Relaxed point defects in Na2Al2Si2Te2Se5S (P1)

Each is one defect in a periodic cell, named by the atoms that it adds and removes. Nearby atoms may have rearranged, and its site needn't be the most stable one. Unless it was free, the lattice is the bulk crystal's, which may come from another functional.

Al in place of one Na atom (Al9Na7S4Se20Si8Te8, charge +1, atomic moments summing to 0.5 μB), loosely relaxed in r2SCAN+rVV10:
56
Lattice="5.865 4.919 9.5781 12.4484 -0.0012 0.0003 1.8992 12.9493 0.0006" pbc="T T T"
Na 13.98 7.134 1.029
Na 7.904 7.182 0.968
Se 11.181 8.497 1.013
Na 7.155 0.72 1.08
Se 10.015 1.986 1.092
Se 4.979 8.295 1.097
Al 3.323 13.274 1.126
Se 3.93 1.826 1.183
Al 11.992 10.715 1.468
Al 10.859 4.171 1.603
Al 5.856 10.463 1.624
Al 4.598 4.139 1.692
Se 14.391 10.974 1.862
Se 6.936 4.486 2.027
Se 13.193 4.478 2.034
Se 8.171 10.802 2.025
S 5.11 11.481 3.5
S 11.381 11.606 3.456
S 10.163 5.073 3.567
S 3.943 5.014 3.663
Si 13.469 11.875 3.785
Si 12.255 5.389 3.902
Si 7.217 11.763 3.869
Te 14.259 14.249 3.942
Si 6.048 5.312 3.961
Te 7.915 14.158 4.121
Te 12.944 7.803 4.153
Te 6.741 7.697 4.346
Na 9.939 3.182 5.686
Na 10.762 9.669 5.698
Se 14.135 10.902 5.745
Na 3.773 3.211 5.839
Na 4.518 9.706 5.751
Se 6.789 4.243 5.878
Se 12.966 4.432 5.866
Se 7.873 10.813 5.858
Al 14.943 13.123 6.232
Al 8.672 13.034 6.343
Al 13.753 6.655 6.361
Al 7.502 6.436 6.501
Se 17.261 13.406 6.74
Se 16.081 6.992 6.8
Se 11.013 13.331 6.809
Se 9.823 6.872 6.872
Se 14.103 14.093 8.257
Se 12.948 7.633 8.391
Se 7.876 13.991 8.39
Si 16.346 14.362 8.611
Se 6.741 7.107 8.73
Si 15.199 7.894 8.712
Si 10.112 14.189 8.725
Si 8.987 7.696 8.815
Te 17.053 16.771 8.86
Te 15.984 10.272 8.963
Te 10.894 16.615 9.008
Te 9.568 10.118 9.05

Si in place of one S atom (Al8Na8S3Se20Si9Te8, charge -2), relaxed in r2SCAN+rVV10:
56
Lattice="5.865 4.919 9.5781 12.4484 -0.0012 0.0003 1.8992 12.9493 0.0006" pbc="T T T"
Se 10.103 1.889 1.026
Se 3.859 1.899 1.079
Na 7.956 6.971 1.109
Se 5.04 8.41 1.091
Se 11.097 8.376 1.068
Na 0.894 0.891 1.192
Na 6.909 1.092 1.181
Al 10.877 4.108 1.516
Na 2.397 7.002 1.577
Al 5.734 10.649 1.624
Al 11.88 10.586 1.576
Al 4.519 4.199 1.806
Se 13.204 4.358 1.958
Se 14.219 10.95 1.961
Se 8.055 11.073 1.984
Se 6.941 4.368 2.056
S 10.164 5.011 3.461
S 11.211 11.434 3.577
S 5.036 11.463 3.623
Si 3.619 5.217 3.75
Si 12.259 5.269 3.829
Si 5.87 5.333 3.907
Si 7.132 11.82 3.934
Si 13.302 11.772 3.879
Te 7.02 7.737 4.106
Te 12.903 7.695 4.102
Te 13.914 14.189 4.179
Te 7.741 14.223 4.273
Na 9.748 3.373 5.826
Se 12.861 4.327 5.835
Na 4.917 9.514 5.795
Na 10.801 9.562 5.796
Se 14.081 10.793 5.805
Na 3.818 3.258 5.919
Se 6.885 4.376 5.88
Se 7.891 10.824 5.871
Al 13.98 6.451 6.133
Al 7.661 6.57 6.308
Al 14.796 13.026 6.347
Al 8.588 13.047 6.442
Se 16.251 6.825 6.723
Se 9.995 6.822 6.818
Se 17.118 13.404 6.778
Se 10.918 13.461 6.801
Se 13.103 7.468 8.184
Se 6.856 7.588 8.334
Se 13.983 13.926 8.407
Si 15.312 7.763 8.599
Se 7.817 13.871 8.55
Si 9.115 7.807 8.686
Si 16.222 14.259 8.706
Si 10.054 14.29 8.754
Te 9.908 10.157 8.893
Te 16.005 10.175 8.873
Te 10.683 16.705 9.044
Te 16.874 16.667 8.979

Si in place of one S atom (Al8Na8S3Se20Si9Te8, charge -1, atomic moments summing to 0.3 μB), relaxed in r2SCAN+rVV10:
56
Lattice="5.865 4.919 9.5781 12.4484 -0.0012 0.0003 1.8992 12.9493 0.0006" pbc="T T T"
Se 3.929 1.95 1.031
Se 10.13 1.88 1.042
Na 7.99 7.054 1.134
Se 4.928 8.393 1.082
Se 11.069 8.366 1.092
Na 0.897 0.856 1.178
Na 6.968 0.989 1.208
Na 2.125 7.002 1.277
Al 10.903 4.1 1.546
Al 4.669 4.244 1.616
Al 5.662 10.621 1.629
Al 11.855 10.577 1.61
Se 13.243 4.324 1.97
Se 7.066 4.356 2.007
Se 14.195 10.929 1.974
Se 7.989 11.013 2.006
S 10.23 5.014 3.5
S 11.192 11.448 3.597
S 4.96 11.457 3.616
Si 3.744 5.113 3.683
Si 12.33 5.255 3.849
Si 6.042 5.256 3.892
Si 7.051 11.821 3.919
Si 13.29 11.771 3.889
Te 6.894 7.697 4.115
Te 13.032 7.666 4.092
Te 7.656 14.238 4.237
Te 13.929 14.181 4.175
Na 9.889 3.317 5.846
Na 10.894 9.602 5.782
Se 7.833 10.838 5.847
Se 14.058 10.797 5.825
Se 6.973 4.323 5.861
Se 12.95 4.323 5.858
Na 4.823 9.58 5.853
Na 3.947 3.354 6.205
Al 13.886 6.5 6.27
Al 7.666 6.557 6.306
Al 14.781 13.032 6.359
Al 8.543 13.067 6.396
Se 16.207 6.802 6.753
Se 9.998 6.863 6.752
Se 17.099 13.427 6.804
Se 10.872 13.464 6.783
Se 13.073 7.525 8.284
Se 6.868 7.571 8.328
Se 13.95 13.933 8.414
Se 7.761 13.942 8.483
Si 9.126 7.819 8.641
Si 15.312 7.768 8.639
Si 10.008 14.306 8.73
Si 16.187 14.262 8.73
Te 9.896 10.197 8.821
Te 16.028 10.169 8.903
Te 10.686 16.707 9.031
Te 16.817 16.679 9.04

Si in place of one Se atom (Al8Na8S4Se19Si9Te8, charge -2), loosely relaxed in r2SCAN+rVV10:
56
Lattice="5.865 4.919 9.5781 12.4484 -0.0012 0.0003 1.8992 12.9493 0.0006" pbc="T T T"
Na 7.681 6.875 0.818
Se 10.205 1.849 0.929
Se 3.953 1.929 1.09
Se 11.05 8.406 1.071
Se 4.906 8.397 1.179
Na 13.233 1.107 1.254
Na 2.085 6.763 1.27
Na 7.207 1.027 1.35
Al 5.203 4.048 1.475
Al 11.833 10.616 1.58
Al 10.057 4.2 1.748
Al 5.649 10.633 1.685
Se 12.808 4.389 1.849
Si 7.517 4.142 2.031
Se 7.973 11.047 2.031
Se 14.157 11.035 1.984
S 4.321 4.998 3.373
S 11.123 11.462 3.573
Si 6.458 5.198 3.734
S 4.968 11.441 3.694
Si 12.301 5.27 3.825
S 10.18 5.098 3.851
Si 13.21 11.824 3.897
Te 13.082 7.685 4.039
Si 7.062 11.811 3.974
Te 6.998 7.705 4.126
Te 13.804 14.244 4.221
Te 7.68 14.215 4.314
Se 13.219 4.319 5.73
Na 3.795 3.522 5.803
Na 10.874 9.538 5.758
Se 13.977 10.839 5.823
Na 9.643 3.219 5.855
Na 4.956 9.566 5.921
Se 7.867 10.803 5.892
Se 6.841 4.39 5.964
Al 13.91 6.556 6.234
Al 7.677 6.581 6.349
Al 14.72 13.059 6.368
Al 8.516 13.037 6.482
Se 16.249 6.867 6.667
Se 10.021 6.807 6.829
Se 17.045 13.46 6.765
Se 10.842 13.434 6.886
Se 13.111 7.499 8.267
Se 6.909 7.638 8.354
Se 13.925 13.997 8.419
Si 15.366 7.787 8.575
Se 7.726 13.853 8.585
Si 9.167 7.803 8.706
Si 16.176 14.298 8.713
Te 16.031 10.191 8.813
Si 9.959 14.282 8.829
Te 9.986 10.162 8.89
Te 16.836 16.701 8.986
Te 10.604 16.696 9.106

Si in place of one Se atom (Al8Na8S4Se19Si9Te8, charge -1, atomic moments summing to 0.3 μB), loosely relaxed in r2SCAN+rVV10:
56
Lattice="5.865 4.919 9.5781 12.4484 -0.0012 0.0003 1.8992 12.9493 0.0006" pbc="T T T"
Na 7.035 0.745 1.035
Se 10.057 1.848 1.002
Se 11.071 8.385 1.026
Se 3.948 1.872 1.071
Na 1.876 6.831 1.124
Se 4.889 8.387 1.136
Na 13.174 1.014 1.195
Na 7.996 7.37 1.164
Al 5.091 3.993 1.526
Al 11.87 10.588 1.577
Al 5.633 10.613 1.657
Al 10.132 4.179 1.8
Se 12.785 4.344 1.876
Se 7.985 10.929 1.983
Se 14.196 10.959 1.991
Si 7.468 4.244 2.053
S 4.245 4.936 3.436
S 11.157 11.416 3.567
S 5.013 11.483 3.654
Si 6.35 5.215 3.843
Si 12.3 5.266 3.848
S 10.172 5.096 3.88
Si 7.118 11.792 3.911
Si 13.243 11.783 3.887
Te 13.095 7.667 4.031
Te 6.866 7.706 4.167
Te 7.802 14.195 4.186
Te 13.839 14.208 4.17
Na 3.784 3.294 5.754
Se 13.21 4.312 5.756
Na 10.978 9.584 5.845
Se 14.008 10.826 5.836
Se 7.885 10.825 5.851
Se 6.857 4.362 5.97
Na 4.812 9.718 5.963
Na 10.005 3.361 6.132
Al 13.908 6.557 6.242
Al 14.741 13.061 6.329
Al 7.644 6.578 6.367
Al 8.596 13.056 6.395
Se 16.217 6.944 6.747
Se 17.081 13.401 6.731
Se 9.985 6.844 6.808
Se 10.906 13.455 6.846
Se 13.026 7.492 8.251
Se 6.882 7.645 8.366
Se 13.972 14.075 8.356
Se 7.747 13.889 8.47
Si 15.262 7.81 8.639
Si 9.142 7.808 8.709
Si 16.23 14.306 8.656
Si 9.98 14.278 8.772
Te 15.874 10.227 8.941
Te 9.965 10.164 8.961
Te 16.958 16.686 8.95
Te 10.591 16.701 9.094

Si in place of one Te atom (Al8Na8S4Se20Si9Te7, charge -2), relaxed in r2SCAN+rVV10:
56
Lattice="5.865 4.919 9.5781 12.4484 -0.0012 0.0003 1.8992 12.9493 0.0006" pbc="T T T"
Na 1.964 6.914 0.874
Na 6.69 0.84 1.104
Se 10.149 1.89 1.065
Se 3.857 1.955 1.054
Se 4.856 8.376 1.117
Se 11.132 8.371 1.114
Na 0.905 1.019 1.169
Al 4.63 4.272 1.391
Al 10.881 4.122 1.595
Al 11.856 10.594 1.643
Al 5.654 10.552 1.748
Se 13.244 4.348 1.949
Se 7.057 4.27 1.989
Se 14.182 11.018 2.019
Se 7.989 10.937 2.077
S 4.096 4.998 3.564
S 10.275 5.039 3.565
S 11.159 11.424 3.64
Si 6.19 5.252 3.836
Si 12.38 5.293 3.833
S 5.006 11.311 3.79
Si 13.236 11.813 3.93
Te 6.993 7.623 4.031
Si 7.095 11.745 4.016
Te 13.155 7.678 4.053
Te 13.881 14.223 4.217
Te 7.692 14.171 4.262
Se 13.123 4.341 5.802
Se 6.905 4.349 5.851
Se 14.015 10.855 5.872
Na 3.846 3.335 5.957
Se 7.963 10.82 5.953
Na 9.967 3.579 6.083
Na 10.958 9.668 6.121
Na 5.266 9.45 6.183
Al 7.701 6.594 6.326
Al 13.902 6.569 6.276
Al 14.767 13.087 6.385
Al 8.612 13.07 6.455
Se 16.233 6.812 6.764
Se 10.008 6.853 6.801
Se 17.089 13.44 6.828
Se 10.913 13.606 6.824
Se 13.095 7.533 8.309
Se 6.875 7.634 8.284
Se 7.752 14.083 8.444
Se 13.956 13.933 8.469
Si 15.345 7.752 8.655
Si 9.204 8.106 8.684
Si 16.2 14.254 8.781
Si 9.998 14.361 8.789
Te 15.983 10.177 8.943
Si 9.866 10.267 8.916
Te 16.804 16.685 9.061
Te 10.678 16.748 9.188
Na 12.715 11.204 9.292

One interstitial Na atom (Al20Na21S10Se50Si20Te20, charge +1), relaxed in r2SCAN+rVV10:
141
Lattice="6.8146 11.3937 9.5783 10.5492 -12.9505 -0.0003 13.7571 1.5538 -9.5773" pbc="T T T"
Na 14.351 2.116 -8.667
Se 22.013 -9.515 -8.482
Se 16.932 -3.026 -8.518
Na 20.025 -4.202 -8.372
Al 22.819 -7.309 -7.968
Al 17.582 -0.771 -7.971
Se 18.929 -6.967 -7.566
Se 13.686 -0.619 -7.551
S 22.116 -6.397 -6.013
S 15.901 -6.347 -6.025
S 10.663 0.041 -6.017
S 16.883 0.08 -5.99
Si 24.207 -6.1 -5.67
Si 18.013 -6.049 -5.688
Si 12.757 0.303 -5.678
Si 18.979 0.402 -5.678
Te 17.745 -10.15 -5.424
Te 18.697 -3.65 -5.411
Te 24.933 -3.713 -5.392
Te 13.392 2.732 -5.425
Te 19.604 2.826 -5.418
Te 12.356 -3.672 -5.348
Na 16.56 4.09 -5.082
Se 12.53 -7.07 -3.755
Na 15.597 -8.18 -3.725
Na 21.777 -8.172 -3.724
Se 18.706 -7.029 -3.727
Na 10.253 -1.669 -3.694
Na 22.802 -1.692 -3.7
Se 7.237 -0.564 -3.715
Se 13.463 -0.635 -3.704
Se 19.706 -0.537 -3.706
Se 14.369 5.851 -3.721
Na 16.645 -1.64 -3.604
Al 25.747 -4.895 -3.208
Al 13.245 -4.841 -3.185
Al 19.487 -4.81 -3.206
Al 14.188 1.594 -3.194
Al 7.988 1.665 -3.208
Al 20.419 1.707 -3.214
Se 14.65 -10.981 -2.766
Se 9.383 -4.498 -2.776
Se 15.579 -4.479 -2.802
Se 21.818 -4.482 -2.791
Se 10.32 1.991 -2.789
Se 16.527 1.962 -2.815
Se 22.757 2.003 -2.795
Se 17.529 8.387 -2.761
Se 11.515 -10.331 -1.187
Se 6.268 -3.872 -1.153
Se 24.935 -3.888 -1.197
Se 18.695 -3.844 -1.172
Se 7.199 2.621 -1.167
Se 13.411 2.577 -1.167
Se 25.872 2.596 -1.167
Se 19.649 2.671 -1.157
Se 12.468 -3.906 -1.134
Na 19.271 5.954 -1.143
Se 20.646 8.92 -1.109
Si 13.76 -10.064 -0.864
Si 8.515 -3.595 -0.86
Si 14.717 -3.608 -0.867
Si 20.947 -3.576 -0.875
Si 9.449 2.895 -0.869
Si 15.662 2.853 -0.892
Si 21.914 2.889 -0.868
Si 16.628 9.322 -0.864
Te 8.284 -7.692 -0.589
Te 14.478 -7.666 -0.615
Te 2.932 -1.212 -0.58
Te 9.228 -1.198 -0.579
Te 15.412 -1.207 -0.578
Te 21.668 -1.18 -0.596
Te 27.925 -1.242 -0.589
Te 10.163 5.29 -0.592
Te 16.261 5.274 -0.563
Te 22.623 5.293 -0.594
Se 9.241 -4.582 1.096
Se 15.468 -4.589 1.082
Se 21.67 -4.557 1.083
Na 13.28 0.681 1.146
Na 19.52 0.696 1.139
Na 25.789 0.681 1.145
Se 3.942 1.923 1.104
Se 10.172 1.913 1.089
Se 16.414 1.883 1.059
Se 22.619 1.909 1.09
Se 17.339 8.315 1.077
Na 12.403 -5.779 1.195
Na 18.596 -5.733 1.164
Na 7.135 0.744 1.167
Na 14.198 7.24 1.184
Al 10.018 -2.369 1.619
Al 16.235 -2.372 1.611
Al 22.456 -2.348 1.607
Al 4.759 4.144 1.575
Al 10.956 4.127 1.613
Al 17.109 4.113 1.625
Al 23.419 4.108 1.606
Al 18.154 10.51 1.603
Na 21.217 7.219 1.939
Se 11.401 -8.578 2.043
Se 12.356 -2.093 2.034
Se 18.573 -2.083 2.014
Se 24.799 -2.068 2.011
Se 6.155 -2.026 2.011
Se 7.087 4.431 2.018
Se 13.293 4.417 2.019
Se 19.465 4.485 1.965
S 9.334 -1.48 3.591
S 15.555 -1.484 3.583
S 21.78 -1.461 3.58
S 4.05 4.987 3.566
S 10.28 5.008 3.589
S 16.465 4.962 3.618
Si 11.431 -1.186 3.911
Si 17.651 -1.185 3.899
Si 23.876 -1.166 3.895
Si 6.14 5.293 3.906
Si 12.376 5.308 3.909
Si 18.555 5.309 3.899
Te 17.341 -5.242 4.185
Te 12.115 1.222 4.166
Te 18.331 1.226 4.152
Te 13.053 7.716 4.184
Na 15.197 -3.278 5.827
Se 6.987 4.33 5.827
Se 12.151 -2.148 5.878
Se 18.381 -2.139 5.863
Na 10.054 3.224 5.872
Na 16.215 3.176 5.891
Se 13.106 4.339 5.869
Na 10.956 9.748 5.9
Al 7.702 6.578 6.343
Al 12.912 0.079 6.37
Al 19.138 0.09 6.358
Al 13.867 6.565 6.381
Se 15.243 0.396 6.803
Se 10.017 6.935 6.771
Si 14.363 1.312 8.707
Si 9.132 7.756 8.711

Al in place of one Si atom (Al21Na20S10Se50Si19Te20, charge -1), relaxed in r2SCAN+rVV10:
140
Lattice="6.8146 11.3937 9.5783 10.5492 -12.9505 -0.0003 13.7571 1.5538 -9.5773" pbc="T T T"
Se 22.001 -9.494 -8.509
Na 19.653 -4.176 -8.499
Na 14.714 2.185 -8.484
Se 16.762 -3.069 -8.393
Al 22.762 -7.277 -7.978
Al 17.504 -0.846 -8.002
Se 13.621 -0.527 -7.586
Se 18.894 -6.988 -7.55
S 15.886 -6.405 -5.963
S 22.078 -6.416 -5.997
S 10.611 0.084 -6.006
S 16.846 0.067 -6.002
Si 17.983 -6.092 -5.656
Si 24.17 -6.094 -5.684
Si 12.711 0.375 -5.698
Si 18.936 0.36 -5.685
Te 17.705 -10.168 -5.423
Te 12.43 -3.67 -5.427
Te 18.678 -3.692 -5.368
Te 24.825 -3.681 -5.414
Te 13.401 2.78 -5.44
Te 19.62 2.773 -5.425
Na 15.604 -8.154 -3.681
Na 21.812 -8.184 -3.722
Se 18.72 -7.079 -3.706
Se 12.488 -7.035 -3.727
Na 10.317 -1.682 -3.716
Na 16.552 -1.674 -3.719
Na 22.754 -1.693 -3.693
Se 7.233 -0.589 -3.722
Se 13.437 -0.581 -3.731
Se 19.67 -0.582 -3.706
Na 17.513 4.794 -3.72
Se 14.361 5.896 -3.726
Al 13.236 -4.805 -3.22
Al 19.473 -4.85 -3.186
Al 25.653 -4.819 -3.215
Al 7.979 1.642 -3.227
Al 14.198 1.645 -3.227
Al 20.427 1.65 -3.212
Se 14.628 -10.906 -2.799
Se 9.366 -4.493 -2.8
Se 15.563 -4.454 -2.795
Se 21.803 -4.499 -2.765
Se 10.31 1.981 -2.815
Se 16.525 1.985 -2.794
Se 22.753 2.018 -2.782
Se 17.428 8.449 -2.8
Se 11.495 -10.322 -1.176
Se 6.23 -3.868 -1.215
Se 12.437 -3.851 -1.182
Se 24.871 -3.866 -1.166
Se 7.19 2.608 -1.189
Se 13.402 2.593 -1.181
Se 19.625 2.596 -1.163
Se 25.832 2.602 -1.177
Se 20.507 9.108 -1.232
Se 18.675 -3.891 -1.144
Si 13.744 -10.027 -0.876
Si 8.475 -3.598 -0.888
Si 14.685 -3.568 -0.872
Si 20.923 -3.601 -0.852
Si 9.441 2.875 -0.891
Si 15.649 2.878 -0.876
Si 21.872 2.888 -0.858
Si 16.575 9.352 -0.879
Te 8.179 -7.652 -0.582
Te 14.439 -7.625 -0.603
Te 9.179 -1.197 -0.599
Te 15.395 -1.173 -0.582
Te 21.627 -1.2 -0.577
Te 27.823 -1.194 -0.592
Te 3.06 -1.143 -0.589
Te 10.162 5.27 -0.617
Te 16.36 5.276 -0.602
Te 22.571 5.285 -0.551
Se 9.191 -4.575 1.071
Se 21.655 -4.579 1.102
Se 15.408 -4.548 1.084
Na 6.928 0.647 1.069
Se 10.164 1.887 1.058
Se 16.378 1.906 1.084
Se 22.594 1.898 1.099
Se 3.927 1.966 1.087
Na 14.255 7.178 1.138
Na 20.536 7.331 1.123
Se 17.291 8.38 1.087
Na 18.58 -5.758 1.191
Na 12.312 -5.724 1.153
Na 13.281 0.73 1.181
Na 19.539 0.737 1.178
Na 25.741 0.716 1.157
Al 15.255 -8.779 1.602
Al 9.971 -2.364 1.603
Al 22.431 -2.365 1.62
Al 16.193 -2.341 1.623
Al 10.972 4.093 1.572
Al 17.165 4.12 1.6
Al 23.369 4.113 1.634
Al 18.096 10.586 1.594
Se 11.34 -8.517 1.998
Se 6.106 -2.114 2.029
Se 12.311 -2.062 2.012
Se 24.77 -2.057 2.007
Se 18.535 -2.031 2.003
Se 7.045 4.435 2.001
Se 13.311 4.386 1.98
Se 19.5 4.444 1.996
S 10.292 5 3.526
S 9.292 -1.49 3.58
S 15.527 -1.483 3.612
S 21.754 -1.508 3.606
S 4.025 5.043 3.576
S 16.478 4.996 3.576
Si 11.385 -1.176 3.903
Si 17.623 -1.155 3.905
Si 23.848 -1.186 3.904
Si 6.129 5.327 3.9
Si 12.384 5.293 3.861
Si 18.573 5.316 3.887
Te 17.378 -5.227 4.15
Te 13.078 7.698 4.123
Te 12.038 1.239 4.168
Te 18.292 1.258 4.165
Se 13.123 4.325 5.82
Se 12.122 -2.136 5.858
Se 18.381 -2.11 5.859
Na 16.2 3.247 5.889
Se 6.828 4.351 5.853
Na 10.862 9.556 5.913
Na 15.422 -3.303 6.013
Na 9.955 3.459 5.962
Al 13.852 6.558 6.338
Al 12.87 0.093 6.357
Al 19.119 0.118 6.367
Al 7.636 6.583 6.388
Se 9.973 6.777 6.698
Se 15.199 0.445 6.782
Si 14.32 1.335 8.701
Al 9.101 7.772 8.696

One Na vacancy (Al20Na19S10Se50Si20Te20, charge -1), relaxed in r2SCAN+rVV10:
139
Lattice="6.8146 11.3937 9.5783 10.5492 -12.9505 -0.0003 13.7571 1.5538 -9.5773" pbc="T T T"
Se 22.003 -9.481 -8.497
Se 16.74 -3.022 -8.512
Na 19.893 -4.192 -8.407
Na 14.637 2.292 -8.387
Al 22.786 -7.266 -7.974
Al 17.533 -0.814 -7.978
Se 18.91 -6.982 -7.574
Se 13.625 -0.501 -7.574
S 15.891 -6.415 -5.994
S 22.078 -6.379 -6.016
S 10.605 0.078 -5.999
S 16.853 0.068 -6.013
Si 17.986 -6.101 -5.682
Si 24.176 -6.089 -5.661
Si 12.704 0.384 -5.678
Si 18.955 0.391 -5.691
Te 17.713 -10.164 -5.415
Te 12.432 -3.691 -5.419
Te 18.65 -3.688 -5.41
Te 24.882 -3.687 -5.406
Te 13.4 2.782 -5.41
Te 19.559 2.8 -5.413
Na 15.599 -8.158 -3.678
Na 21.849 -8.162 -3.705
Se 12.493 -7.058 -3.718
Se 18.721 -7.06 -3.722
Na 10.34 -1.674 -3.689
Na 22.769 -1.688 -3.7
Na 16.562 -1.62 -3.675
Se 7.219 -0.584 -3.72
Se 13.419 -0.586 -3.717
Se 19.691 -0.576 -3.732
Se 14.317 5.892 -3.716
Al 25.699 -4.87 -3.217
Al 13.245 -4.827 -3.214
Al 19.465 -4.829 -3.209
Al 7.973 1.646 -3.211
Al 14.226 1.633 -3.204
Al 20.397 1.674 -3.231
Se 14.627 -10.956 -2.799
Se 9.356 -4.479 -2.797
Se 15.574 -4.468 -2.794
Se 21.792 -4.484 -2.787
Se 16.541 1.917 -2.796
Se 10.302 1.989 -2.794
Se 22.74 1.989 -2.806
Se 17.471 8.456 -2.791
Se 11.505 -10.341 -1.175
Se 6.231 -3.872 -1.181
Se 12.45 -3.89 -1.16
Se 18.671 -3.882 -1.162
Se 24.898 -3.878 -1.183
Se 7.177 2.596 -1.169
Se 13.427 2.623 -1.181
Se 19.631 2.604 -1.168
Se 25.843 2.605 -1.178
Se 20.592 9.076 -1.199
Si 13.756 -10.06 -0.874
Si 8.478 -3.589 -0.877
Si 14.698 -3.597 -0.864
Si 20.919 -3.596 -0.867
Si 9.425 2.879 -0.874
Si 15.694 2.877 -0.915
Si 21.871 2.871 -0.882
Si 16.595 9.36 -0.89
Te 8.231 -7.663 -0.603
Te 14.464 -7.665 -0.595
Te 2.966 -1.187 -0.593
Te 9.177 -1.189 -0.591
Te 15.402 -1.2 -0.58
Te 21.626 -1.197 -0.584
Te 27.854 -1.191 -0.596
Te 10.13 5.278 -0.596
Te 16.433 5.263 -0.64
Te 22.584 5.273 -0.589
Se 9.208 -4.572 1.077
Se 15.428 -4.579 1.09
Se 21.653 -4.576 1.086
Na 19.489 0.735 1.125
Se 3.924 1.919 1.082
Se 10.161 1.901 1.08
Se 16.375 1.906 1.075
Se 22.612 1.893 1.077
Na 14.287 7.128 1.097
Na 20.444 7.172 1.108
Se 17.328 8.383 1.072
Na 12.366 -5.787 1.194
Na 18.56 -5.774 1.18
Na 13.331 0.749 1.157
Na 25.752 0.717 1.153
Na 7.066 0.751 1.214
Al 9.99 -2.36 1.602
Al 16.21 -2.368 1.612
Al 22.437 -2.366 1.606
Al 4.703 4.139 1.629
Al 10.94 4.114 1.598
Al 17.128 4.13 1.589
Al 23.385 4.107 1.601
Al 18.104 10.591 1.603
Se 11.357 -8.541 2.027
Se 6.115 -2.07 1.993
Se 12.328 -2.055 2
Se 18.55 -2.06 2.01
Se 24.774 -2.064 2.008
Se 7.045 4.405 2.019
Se 13.279 4.393 2.005
Se 19.482 4.404 2.011
S 9.31 -1.479 3.576
S 15.531 -1.483 3.586
S 21.757 -1.486 3.584
S 4.019 4.997 3.582
S 10.264 5.011 3.566
S 16.471 4.992 3.595
Si 11.405 -1.17 3.889
Si 17.627 -1.174 3.901
Si 23.852 -1.178 3.897
Si 6.096 5.284 3.914
Si 12.36 5.301 3.886
Si 18.568 5.292 3.897
Te 13.052 7.706 4.143
Te 17.346 -5.249 4.15
Te 12.075 1.239 4.16
Te 18.302 1.235 4.16
Se 12.135 -2.132 5.849
Na 9.891 3.247 5.84
Na 15.232 -3.284 5.863
Se 18.363 -2.134 5.859
Na 16.189 3.228 5.878
Se 6.879 4.343 5.86
Se 13.078 4.342 5.852
Na 10.915 9.699 5.881
Al 7.639 6.551 6.334
Al 12.885 0.095 6.362
Al 19.112 0.097 6.364
Al 13.841 6.568 6.355
Se 15.213 0.44 6.784
Se 9.968 6.923 6.774
Si 14.334 1.333 8.703
Si 9.076 7.808 8.689
